Relaxed crystal structures

YW2Ga4 (I4/mmm), relaxed in r2SCAN:
{"group": "I4/mmm", "cell": {"a": 6.605, "c": 5.375}, "sites": [["Y", "2a", 0, 0, 0], ["W", "4d", 0, 0.5, 0.25], ["Ga", "8h", 0.3066, 0.3066, 0]]}

YIr2Ga3 (Cmmm), relaxed in r2SCAN:
{"group": "Cmmm", "cell": {"a": 5.6, "b": 9.144, "c": 4.002}, "sites": [["Y", "2a", 0, 0, 0], ["Ga", "4i", 0, 0.3213, 0], ["Ga", "2c", 0.5, 0, 0.5], ["Ir", "4f", 0.25, 0.25, 0.5]]}

YOs2Ga3 (Cmmm), relaxed in r2SCAN:
{"group": "Cmmm", "cell": {"a": 5.25, "b": 9.242, "c": 4.213}, "sites": [["Y", "2a", 0, 0, 0], ["Ga", "4i", 0, 0.3256, 0], ["Ga", "2c", 0.5, 0, 0.5], ["Os", "4f", 0.25, 0.25, 0.5]]}

YPt2Ga3 (Cmmm), relaxed in r2SCAN:
{"group": "Cmmm", "cell": {"a": 5.479, "b": 9.289, "c": 4.117}, "sites": [["Y", "2a", 0, 0, 0], ["Ga", "4i", 0, 0.3286, 0], ["Ga", "2c", 0.5, 0, 0.5], ["Pt", "4f", 0.25, 0.25, 0.5]]}

YAu2Ga3 (P6/mmm), relaxed in r2SCAN:
{"group": "P6/mmm", "cell": {"a": 5.44, "c": 4.384}, "sites": [["Y", "1a", 0, 0, 0], ["Au", "2c", "1/3", "2/3", 0], ["Ga", "3g", 0.5, 0, 0.5]]}

Y2Au3Ga5 (P-4m2), relaxed in r2SCAN:
{"group": "P-4m2", "cell": {"a": 4.274, "c": 10.548}, "sites": [["Au", "1a", 0, 0, 0], ["Au", "1b", 0.5, 0.5, 0], ["Au", "1c", 0.5, 0.5, 0.5], ["Ga", "1d", 0, 0, 0.5], ["Y", "2g", 0, 0.5, 0.249], ["Ga", "2g", 0, 0.5, 0.6376], ["Ga", "2g", 0, 0.5, 0.8644]]}

YIrGa2 (P63/mmc), relaxed in r2SCAN:
{"group": "P6_3/mmc", "cell": {"a": 4.163, "c": 10.02}, "sites": [["Ir", "2a", 0, 0, 0], ["Y", "2c", "1/3", "2/3", 0.25], ["Ga", "4f", "1/3", "2/3", 0.5769]]}

YOsGa2 (P63/mmc), relaxed in r2SCAN:
{"group": "P6_3/mmc", "cell": {"a": 4.17, "c": 10.104}, "sites": [["Os", "2a", 0, 0, 0], ["Y", "2c", "1/3", "2/3", 0.25], ["Ga", "4f", "1/3", "2/3", 0.5746]]}

YPtGa2 (P63/mmc), relaxed in r2SCAN:
{"group": "P6_3/mmc", "cell": {"a": 4.213, "c": 9.835}, "sites": [["Pt", "2a", 0, 0, 0], ["Y", "2c", "1/3", "2/3", 0.25], ["Ga", "4f", "1/3", "2/3", 0.5799]]}
